Relaxed structures from a DFT study of TiCp(OMe)3 adsorbed on hydroxylated α-Al2O3(0001), with 15.3 bridging OH per nm²

They can include metastable forms and reference structures, such as a clean host or a free molecule. Learned potentials proposed many of the starting structures, and made any amorphous part.

The free adsorbate (C8H14O3Ti), relaxed in r2SCAN+rVV10:
26
C8H14O3Ti
Ti 0.31 0.243 -0.218
C -1.807 0.735 0.758
C -1.333 -0.447 1.364
C -1.286 -1.457 0.37
C -1.714 -0.894 -0.845
C -2.026 0.469 -0.611
H -1.92 1.694 1.239
H -1.036 -0.558 2.397
H -0.94 -2.469 0.511
H -1.751 -1.398 -1.799
H -2.347 1.185 -1.352
C 0.236 0.356 -3.297
O 0.669 0.444 -1.979
H 0.631 1.198 -3.875
H -0.859 0.381 -3.367
H 0.588 -0.573 -3.759
C 1.09 2.253 1.815
O 0.841 1.832 0.509
H 0.164 2.317 2.403
H 1.548 3.248 1.798
H 1.775 1.568 2.33
C 1.838 -2.063 1.144
O 1.56 -0.904 0.427
H 2.834 -1.994 1.592
H 1.113 -2.224 1.954
H 1.821 -2.942 0.489

A slab (Al49C8H35O87Ti), relaxed in r2SCAN+rVV10 with the first 35 atoms held:
180
Lattice="12.5758 0 0 -6.2879 10.891 0 0 0 28" pbc="T T F"
Al 0.001 0 5
Al 8.085 1.556 5
Al 3.594 3.112 5
Al -0.897 4.668 5
Al 7.187 6.224 5
Al 2.696 7.78 5
Al -1.796 9.335 5
O 11.002 0.59 5.137
O 1.299 1.069 5.137
O 3.871 1.453 5.137
O 6.511 2.146 5.137
O 9.383 2.625 5.137
O -0.621 3.009 5.137
O 2.019 3.702 5.137
O 4.892 4.181 5.137
O 7.464 4.565 5.137
O -2.472 5.258 5.137
O 0.401 5.737 5.137
O 2.972 6.121 5.137
O 5.612 6.814 5.137
O -4.091 7.293 5.137
O -1.519 7.677 5.137
O 1.121 8.369 5.137
O 3.994 8.848 5.137
O 6.565 9.233 5.137
O -3.37 9.925 5.137
O -0.498 10.404 5.137
O 2.074 10.789 5.137
Al 5.391 1.038 6.002
Al 0.899 2.594 6.002
Al 8.984 4.149 6.002
Al 4.492 5.705 6.002
Al 0.001 7.261 6.002
Al -4.49 8.817 6.002
Al 3.594 10.373 6.002
Al 2.695 0.519 6.281
Al 10.78 2.074 6.281
Al 6.29 3.631 6.281
Al 1.798 5.186 6.281
Al -2.695 6.742 6.281
Al 5.39 8.299 6.281
Al 0.899 9.855 6.28
O 4.275 0.066 7.281
O 6.787 0.56 7.277
O 9.597 0.933 7.276
O -0.213 1.623 7.278
O 2.299 2.115 7.278
O 5.107 2.489 7.28
O 7.867 3.177 7.282
O 10.382 3.671 7.279
O 0.616 4.046 7.28
O 3.378 4.732 7.281
O 5.891 5.227 7.28
O 8.7 5.6 7.279
O -1.114 6.289 7.282
O 1.399 6.783 7.279
O 4.209 7.154 7.276
O 6.97 7.844 7.282
O -3.092 8.338 7.279
O -0.284 8.712 7.28
O 2.476 9.399 7.276
O 4.992 9.893 7.274
O -4.775 10.268 7.28
Al 2.699 7.78 8.145
Al -1.796 9.335 8.148
Al 12.574 0 8.152
Al 8.087 1.552 8.152
Al 3.595 3.11 8.151
Al -0.897 4.665 8.153
Al 7.189 6.223 8.152
Al 5.389 1.039 8.611
Al 0.895 2.591 8.611
Al 8.981 4.148 8.613
Al 4.492 5.706 8.611
Al -0.003 7.26 8.61
Al -4.499 8.819 8.613
Al 3.594 10.375 8.611
O 11.194 0.488 9.448
O 8.352 0.115 9.452
O 1.116 0.965 9.467
O 3.871 1.676 9.467
O 6.693 2.031 9.475
O 9.194 2.517 9.466
O -0.621 3.234 9.464
O 2.205 3.587 9.469
O 4.707 4.076 9.469
O 7.463 4.79 9.464
O -2.288 5.146 9.47
O 0.213 5.632 9.466
O 2.971 6.338 9.46
O 5.792 6.702 9.476
O 8.3 7.189 9.465
O -1.516 7.901 9.47
O 1.295 8.251 9.478
O 3.802 8.736 9.45
O 6.559 9.455 9.467
O -3.186 9.813 9.468
O -0.683 10.303 9.469
Al 2.694 0.518 10.388
Al 10.783 2.073 10.391
Al 6.293 3.631 10.385
Al 1.795 5.179 10.375
Al -2.694 6.741 10.387
Al 5.383 8.298 10.407
Al 0.903 9.854 10.388
Al 12.554 0.018 10.723
Al 8.063 1.572 10.725
Al 3.575 3.131 10.723
Al -0.92 4.685 10.727
Al 7.164 6.251 10.723
Al 2.679 7.786 10.706
Al -1.82 9.355 10.713
O 9.615 1.114 11.528
O 6.98 0.43 11.649
H 4.818 0.614 11.645
O -0.42 1.539 11.63
O 2.45 2 11.613
O 5.117 2.652 11.572
O 7.665 3.103 11.627
O -2.05 3.56 11.603
H 8.43 3.704 11.639
O 0.625 4.212 11.568
O 3.178 4.655 11.633
O 6.043 5.112 11.614
O 8.705 5.771 11.571
O -1.32 6.208 11.633
O 1.563 6.654 11.62
O 4.203 7.342 11.595
O 6.765 7.771 11.625
O -2.935 8.223 11.615
H 7.5 8.406 11.646
O -0.286 8.911 11.612
O 2.29 9.311 11.613
O 5.105 9.8 11.554
H 3.052 9.916 11.579
O -4.766 10.432 11.565
O -2.213 10.878 11.632
H 0.332 2.154 11.657
H 3.935 5.268 11.651
H -0.567 6.821 11.667
H 7.47 0.145 12.433
H 2.846 1.707 12.437
H -1.704 3.242 12.439
H 6.457 4.82 12.43
H 2.039 6.306 12.38
H -2.513 7.933 12.427
H -0.227 9.407 12.431
H 9.791 1.035 12.465
H 5.278 2.932 12.473
H 0.777 4.488 12.472
H 8.875 6.047 12.471
H 4.275 7.732 12.475
H 5.178 9.609 12.494
H -4.619 10.677 12.477
H 0.971 7.945 13.404
H 8.087 2.12 13.831
H 6.218 7.864 13.934
O 8.708 0.188 14.137
O 4.417 8.819 14.137
C 1.194 8.07 14.454
C 8.197 1.401 14.65
C 5.498 8.112 14.721
H 2.753 6.519 14.801
Ti 2.964 9.56 15.019
H -0.082 9.795 15.05
H 7.21 1.245 15.104
H 5.15 7.18 15.184
C 2.137 7.317 15.193
C 0.646 9.044 15.322
H 8.871 1.806 15.413
H 5.979 8.724 15.491
O 3.815 10.313 16.424
C 2.192 7.839 16.5
C 1.266 8.912 16.58
H 2.849 7.507 17.291
H 1.094 9.538 17.443
C 3.908 10.469 17.804
H 9.677 0.489 18.124
H 4.958 10.553 18.099
H 3.468 9.616 18.335

A slab (Al49C8H35O87Ti), relaxed in r2SCAN+rVV10 with the first 35 atoms held:
180
Lattice="12.5758 0 0 -6.2879 10.891 0 0 0 28" pbc="T T F"
Al 0.001 0 5
Al 8.085 1.556 5
Al 3.594 3.112 5
Al -0.897 4.668 5
Al 7.187 6.224 5
Al 2.696 7.78 5
Al -1.796 9.335 5
O 11.002 0.59 5.137
O 1.299 1.069 5.137
O 3.871 1.453 5.137
O 6.511 2.146 5.137
O 9.383 2.625 5.137
O -0.621 3.009 5.137
O 2.019 3.702 5.137
O 4.892 4.181 5.137
O 7.464 4.565 5.137
O -2.472 5.258 5.137
O 0.401 5.737 5.137
O 2.972 6.121 5.137
O 5.612 6.814 5.137
O -4.091 7.293 5.137
O -1.519 7.677 5.137
O 1.121 8.369 5.137
O 3.994 8.848 5.137
O 6.565 9.233 5.137
O -3.37 9.925 5.137
O -0.498 10.404 5.137
O 2.074 10.789 5.137
Al 5.391 1.038 6.002
Al 0.899 2.594 6.002
Al 8.984 4.149 6.002
Al 4.492 5.705 6.002
Al 0.001 7.261 6.002
Al -4.49 8.817 6.002
Al 3.594 10.373 6.002
Al 2.695 0.519 6.28
Al 10.78 2.075 6.281
Al 6.289 3.631 6.282
Al 1.797 5.187 6.281
Al -2.695 6.742 6.28
Al 5.391 8.299 6.281
Al 0.899 9.854 6.281
O 4.278 0.068 7.277
O 6.79 0.561 7.279
O 9.598 0.933 7.28
O -0.218 1.622 7.279
O 2.299 2.116 7.279
O 5.107 2.489 7.282
O 7.868 3.177 7.284
O 10.382 3.671 7.279
O 0.615 4.045 7.28
O 3.377 4.732 7.282
O 5.891 5.226 7.279
O 8.7 5.599 7.279
O -1.114 6.288 7.28
O 1.399 6.783 7.28
O 4.208 7.156 7.28
O 6.97 7.843 7.279
O -3.092 8.336 7.273
O -0.283 8.712 7.279
O 2.477 9.4 7.282
O 4.99 9.894 7.278
O -4.776 10.268 7.274
Al -1.798 9.335 8.143
Al 8.087 1.554 8.152
Al 3.595 3.11 8.155
Al -0.897 4.667 8.152
Al 7.189 6.223 8.152
Al 2.696 7.777 8.152
Al -6.287 10.889 8.151
Al 5.387 1.038 8.61
Al 0.896 2.593 8.61
Al 8.982 4.152 8.614
Al 4.489 5.704 8.612
Al -0.005 7.261 8.612
Al -4.493 8.817 8.611
Al 3.592 10.373 8.612
O -3.18 9.82 9.443
O 8.362 0.12 9.466
O 11.184 0.476 9.472
O 1.107 0.963 9.457
O 3.871 1.675 9.47
O 6.691 2.03 9.48
O 9.197 2.52 9.467
O -0.622 3.234 9.464
O 2.203 3.587 9.472
O 4.705 4.077 9.471
O 7.463 4.787 9.468
O -2.29 5.148 9.474
O 0.215 5.632 9.467
O 2.971 6.342 9.467
O 5.795 6.699 9.469
O 8.298 7.186 9.465
O -1.524 7.898 9.46
O 1.303 8.255 9.473
O 3.805 8.742 9.468
O 6.558 9.453 9.455
O -0.68 10.302 9.462
Al 2.685 0.509 10.382
Al 10.784 2.073 10.384
Al 6.289 3.63 10.387
Al 1.799 5.182 10.387
Al -2.695 6.747 10.408
Al 5.392 8.297 10.382
Al 0.897 9.849 10.388
Al 12.562 0.016 10.726
Al 8.068 1.576 10.723
Al 3.566 3.119 10.73
Al -0.92 4.692 10.721
Al 7.165 6.246 10.722
Al 2.674 7.796 10.724
Al -1.819 9.352 10.703
O -4.762 10.431 11.542
O 6.968 0.432 11.635
H 4.81 0.613 11.613
O 9.609 1.103 11.573
O -0.417 1.546 11.625
O 2.436 1.991 11.603
H 0.345 2.151 11.633
O 5.111 2.663 11.59
O 7.665 3.097 11.631
O -2.041 3.556 11.613
O 0.62 4.213 11.573
O 3.173 4.646 11.638
O 6.047 5.109 11.622
O 8.702 5.774 11.584
O -1.317 6.211 11.63
O 1.555 6.662 11.618
H -0.58 6.845 11.647
O 4.217 7.32 11.569
O 6.766 7.77 11.623
O -2.964 8.242 11.574
H 7.518 8.388 11.626
O -0.282 8.885 11.564
O 2.284 9.32 11.633
O 5.148 9.777 11.618
H 3.048 9.922 11.642
O -2.215 10.873 11.619
H 8.417 3.712 11.655
H 3.925 5.262 11.65
H 7.451 0.075 12.387
H 2.736 1.646 12.45
H -1.63 3.266 12.43
H 6.48 4.823 12.431
H 1.972 6.372 12.433
H 5.571 9.477 12.427
H 9.762 1.392 12.473
H 5.232 3.047 12.46
H 0.779 4.501 12.471
H 8.863 6.084 12.475
H 4.389 7.591 12.47
H -2.688 8.165 12.494
H -0.24 9.175 12.477
H -4.514 10.59 12.464
H 5.816 1.153 13.409
H 0.396 0.984 13.865
H -1.219 7.028 13.953
O 2.271 0.198 14.123
O -1.865 8.959 14.186
C 5.501 1.104 14.443
H 3.847 2.593 14.537
C 1.151 0.877 14.65
C -1.235 7.814 14.716
H 1.431 1.881 14.996
C 4.47 1.866 15.041
H -0.199 8.035 15.003
Ti -2.522 10.463 15.013
H 0.528 10.406 15.28
C 6.03 0.241 15.432
H 0.73 0.323 15.497
H -1.773 7.453 15.601
C 4.342 1.456 16.383
O -3.33 9.694 16.438
C 5.312 0.448 16.625
H 3.612 1.817 17.093
H -0.838 10.803 17.552
C -3.455 9.628 17.823
H -4.463 9.295 18.087
H -2.738 8.915 18.245
H -3.284 10.607 18.289

A slab (Al49C8H35O87Ti), relaxed in r2SCAN+rVV10 with the first 35 atoms held:
180
Lattice="12.5758 0 0 -6.2879 10.891 0 0 0 28" pbc="T T F"
Al 0.001 0 5
Al 8.085 1.556 5
Al 3.594 3.112 5
Al -0.897 4.668 5
Al 7.187 6.224 5
Al 2.696 7.78 5
Al -1.796 9.335 5
O 11.002 0.59 5.137
O 1.299 1.069 5.137
O 3.871 1.453 5.137
O 6.511 2.146 5.137
O 9.383 2.625 5.137
O -0.621 3.009 5.137
O 2.019 3.702 5.137
O 4.892 4.181 5.137
O 7.464 4.565 5.137
O -2.472 5.258 5.137
O 0.401 5.737 5.137
O 2.972 6.121 5.137
O 5.612 6.814 5.137
O -4.091 7.293 5.137
O -1.519 7.677 5.137
O 1.121 8.369 5.137
O 3.994 8.848 5.137
O 6.565 9.233 5.137
O -3.37 9.925 5.137
O -0.498 10.404 5.137
O 2.074 10.789 5.137
Al 5.391 1.038 6.002
Al 0.899 2.594 6.002
Al 8.984 4.149 6.002
Al 4.492 5.705 6.002
Al 0.001 7.261 6.002
Al -4.49 8.817 6.002
Al 3.594 10.373 6.002
Al 2.696 0.52 6.28
Al 10.78 2.075 6.28
Al 6.288 3.631 6.281
Al 1.798 5.186 6.281
Al -2.693 6.742 6.281
Al 5.391 8.298 6.281
Al 0.898 9.854 6.281
O 4.275 0.065 7.282
O 6.79 0.559 7.279
O 9.598 0.933 7.28
O -0.219 1.62 7.277
O 2.297 2.114 7.274
O 5.106 2.489 7.28
O 7.868 3.178 7.282
O 10.38 3.672 7.277
O 0.614 4.044 7.276
O 3.38 4.735 7.278
O 5.892 5.227 7.279
O 8.7 5.601 7.281
O -1.115 6.288 7.282
O 1.399 6.782 7.28
O 4.209 7.157 7.28
O 6.971 7.843 7.281
O -3.091 8.338 7.28
O -0.283 8.712 7.279
O 2.479 9.401 7.282
O 4.992 9.895 7.279
O -4.774 10.265 7.276
Al 0.004 0.001 8.145
Al 8.085 1.556 8.148
Al 3.591 3.111 8.152
Al -0.896 4.664 8.152
Al 7.188 6.221 8.151
Al 2.696 7.776 8.153
Al -1.793 9.334 8.152
Al 5.382 1.04 8.613
Al 0.899 2.595 8.611
Al 8.982 4.151 8.612
Al 4.488 5.703 8.611
Al -0.001 7.259 8.613
Al -4.49 8.817 8.611
Al 3.59 10.372 8.61
O 1.107 0.956 9.45
O 2.212 3.599 9.448
O 8.365 0.122 9.47
O 11.176 0.471 9.478
O 3.865 1.676 9.466
O 6.695 2.034 9.468
O 9.199 2.524 9.47
O -0.631 3.226 9.452
O 4.71 4.076 9.467
O 7.464 4.788 9.467
O -2.29 5.142 9.476
O 0.211 5.628 9.467
O 2.973 6.345 9.465
O 5.798 6.699 9.47
O 8.3 7.187 9.469
O -1.519 7.902 9.465
O 1.305 8.258 9.47
O 3.807 8.743 9.467
O 6.564 9.449 9.46
O -3.191 9.813 9.475
O -0.682 10.301 9.465
Al 2.688 0.519 10.406
Al 10.785 2.074 10.388
Al 6.288 3.63 10.388
Al 1.8 5.185 10.393
Al -2.689 6.743 10.385
Al 5.389 8.29 10.376
Al 0.9 9.852 10.387
Al 12.561 0.006 10.706
Al 8.062 1.575 10.713
Al 3.572 3.13 10.722
Al -0.918 4.683 10.726
Al 7.168 6.242 10.723
Al 2.674 7.796 10.727
Al -1.819 9.362 10.723
O 0.633 4.227 11.529
O 6.946 0.443 11.615
H 4.806 0.627 11.645
O 9.595 1.132 11.612
O -0.403 1.532 11.613
O 2.41 2.021 11.554
H 0.36 2.135 11.578
O 5.115 2.652 11.565
O 7.668 3.098 11.632
H 8.41 3.726 11.645
O 3.174 4.65 11.63
O 6.044 5.111 11.614
O 8.711 5.763 11.573
O -1.318 6.214 11.628
O 1.543 6.672 11.603
H -0.553 6.816 11.64
O 4.219 7.323 11.568
O 6.772 7.767 11.633
O -2.94 8.224 11.615
O -0.278 8.883 11.571
O 2.274 9.32 11.634
O 5.156 9.766 11.62
O -4.779 10.453 11.594
O -2.217 10.883 11.624
O -2.002 3.541 11.652
H 3.926 5.265 11.658
H 7.528 8.38 11.651
H 3.027 9.931 11.668
H 7.369 0.154 12.427
H 9.652 1.627 12.432
H -1.509 3.253 12.433
H 6.44 4.818 12.437
H 1.886 6.353 12.44
H -2.525 7.931 12.429
H 5.629 9.418 12.381
H 2.49 1.824 12.493
H 5.262 2.898 12.477
H 0.813 4.13 12.464
H 8.873 6.041 12.473
H 4.371 7.597 12.472
H -0.107 9.159 12.471
H -4.705 10.842 12.474
H 10.876 0.187 13.407
H -0.835 5.23 13.84
H 3.536 0.042 13.912
O 1.751 1.021 14.128
O -0.216 3.299 14.155
C 11.105 0.3 14.458
C 2.834 0.313 14.707
C -0.733 4.512 14.661
H 6.368 9.626 14.779
Ti 0.313 1.771 15.028
H 9.844 2.027 15.08
H -1.725 4.357 15.103
H -3.804 10.287 15.196
C 5.759 10.423 15.183
C 10.569 1.269 15.339
H -0.068 4.919 15.431
H 3.337 0.936 15.454
O 1.19 2.493 16.433
C 12.113 0.04 16.496
C 11.195 1.118 16.592
H -6.093 10.586 17.28
H 11.031 1.736 17.463
C 1.412 2.524 17.807
H 2.406 2.129 18.04
H 1.358 3.554 18.173
H 0.669 1.926 18.349

A slab (Al49C8H35O87Ti), relaxed in r2SCAN+rVV10 with the first 35 atoms held:
180
Lattice="12.5758 0 0 -6.2879 10.891 0 0 0 28" pbc="T T F"
Al 0.001 0 5
Al 8.085 1.556 5
Al 3.594 3.112 5
Al -0.897 4.668 5
Al 7.187 6.224 5
Al 2.696 7.78 5
Al -1.796 9.335 5
O 11.002 0.59 5.137
O 1.299 1.069 5.137
O 3.871 1.453 5.137
O 6.511 2.146 5.137
O 9.383 2.625 5.137
O -0.621 3.009 5.137
O 2.019 3.702 5.137
O 4.892 4.181 5.137
O 7.464 4.565 5.137
O -2.472 5.258 5.137
O 0.401 5.737 5.137
O 2.972 6.121 5.137
O 5.612 6.814 5.137
O -4.091 7.293 5.137
O -1.519 7.677 5.137
O 1.121 8.369 5.137
O 3.994 8.848 5.137
O 6.565 9.233 5.137
O -3.37 9.925 5.137
O -0.498 10.404 5.137
O 2.074 10.789 5.137
Al 5.391 1.038 6.002
Al 0.899 2.594 6.002
Al 8.984 4.149 6.002
Al 4.492 5.705 6.002
Al 0.001 7.261 6.002
Al -4.49 8.817 6.002
Al 3.594 10.373 6.002
Al 2.696 0.519 6.28
Al 10.78 2.075 6.281
Al 6.289 3.631 6.281
Al 1.797 5.187 6.282
Al -2.694 6.742 6.28
Al 5.39 8.298 6.282
Al 0.899 9.854 6.281
O 4.276 0.065 7.279
O 6.79 0.56 7.278
O 9.598 0.932 7.279
O -0.216 1.621 7.28
O 2.297 2.115 7.279
O 5.107 2.489 7.278
O 7.868 3.177 7.281
O 10.382 3.67 7.276
O 0.614 4.044 7.279
O 3.376 4.732 7.282
O 5.889 5.226 7.279
O 8.697 5.6 7.277
O -1.114 6.29 7.278
O 1.4 6.783 7.279
O 4.207 7.156 7.282
O 6.969 7.845 7.281
O -3.092 8.338 7.277
O -0.282 8.713 7.279
O 2.479 9.4 7.283
O 4.992 9.894 7.279
O -4.775 10.268 7.279
Al -0.898 4.668 8.149
Al -1.794 9.333 8.147
Al 0 -0.001 8.151
Al 8.088 1.554 8.151
Al 3.594 3.11 8.15
Al 7.186 6.221 8.151
Al 2.696 7.777 8.157
Al 5.39 1.038 8.609
Al 0.894 2.595 8.612
Al 8.98 4.149 8.61
Al 4.485 5.706 8.615
Al -0.001 7.259 8.611
Al -4.495 8.817 8.609
Al 3.592 10.373 8.614
O 8.36 0.119 9.465
O 11.186 0.477 9.472
O 1.112 0.962 9.463
O 3.871 1.676 9.458
O 6.695 2.033 9.47
O 9.196 2.519 9.466
O -0.624 3.229 9.466
O 2.198 3.588 9.477
O 4.705 4.075 9.467
O 7.461 4.787 9.464
O -2.29 5.148 9.454
O 0.213 5.629 9.461
O 2.967 6.341 9.472
O 5.795 6.7 9.47
O 8.296 7.188 9.464
O -1.519 7.902 9.462
O 1.302 8.255 9.475
O 3.806 8.743 9.471
O 6.563 9.455 9.464
O -3.185 9.813 9.462
O -0.683 10.301 9.465
Al 2.698 0.517 10.376
Al 10.777 2.076 10.399
Al 6.291 3.629 10.387
Al 1.788 5.179 10.406
Al -2.696 6.739 10.378
Al 5.39 8.298 10.388
Al 0.901 9.851 10.386
Al 12.558 0.022 10.721
Al 8.064 1.575 10.72
Al 3.575 3.129 10.718
Al -0.924 4.682 10.715
Al 7.162 6.243 10.723
Al 2.672 7.791 10.733
Al -1.82 9.354 10.715
O 6.946 0.441 11.62
H 4.819 0.603 11.646
O 9.604 1.095 11.569
O -0.417 1.547 11.624
O 2.455 1.99 11.599
H 0.308 2.196 11.622
O 5.116 2.65 11.566
O 7.669 3.098 11.632
O -2.058 3.562 11.596
H 8.426 3.709 11.633
O 0.604 4.234 11.599
O 3.173 4.643 11.637
O 6.042 5.107 11.614
O 8.705 5.768 11.564
O -1.328 6.211 11.608
O 1.543 6.666 11.61
H -0.572 6.821 11.626
O 4.219 7.323 11.57
O 6.765 7.766 11.63
O -2.945 8.223 11.607
H 7.523 8.375 11.643
O -0.284 8.891 11.584
O 2.273 9.319 11.633
O 5.15 9.782 11.62
O -4.763 10.432 11.562
O -2.218 10.875 11.625
H 3.919 5.266 11.661
H 3.029 9.931 11.652
H 7.378 0.147 12.427
H 2.852 1.679 12.417
H 6.45 4.816 12.433
H -2.539 7.932 12.426
H 5.566 9.475 12.429
H 9.775 1.39 12.463
H 5.281 2.904 12.473
H -1.728 3.408 12.49
H 0.668 4.619 12.483
H 8.884 6.015 12.47
H 1.849 6.371 12.473
H 4.38 7.572 12.479
H -0.164 9.257 12.461
H -4.558 10.651 12.47
H 0.594 1.599 13.635
H 2.467 3.519 13.65
H 0.16 7.35 13.703
H 9.223 2.681 14.088
O 0.589 5.454 14.348
H -1.236 6.469 14.343
H 10.5 1.487 14.464
C 1.062 2.02 14.516
C 2.049 3.034 14.524
C -0.164 6.653 14.478
O -1.529 3.475 14.57
C 10.086 2.47 14.732
Ti 0.045 3.99 15.351
H 0.002 7.095 15.466
H 9.733 2.421 15.769
C 0.697 1.756 15.858
C 2.293 3.392 15.871
H -0.063 1.06 16.183
H 2.962 4.172 16.205
C 1.462 2.6 16.694
O -0.496 4.728 16.911
H 1.395 2.654 17.77
C -0.245 4.94 18.266
H 0.824 5.091 18.457
H -0.783 5.832 18.603
H -0.588 4.088 18.863
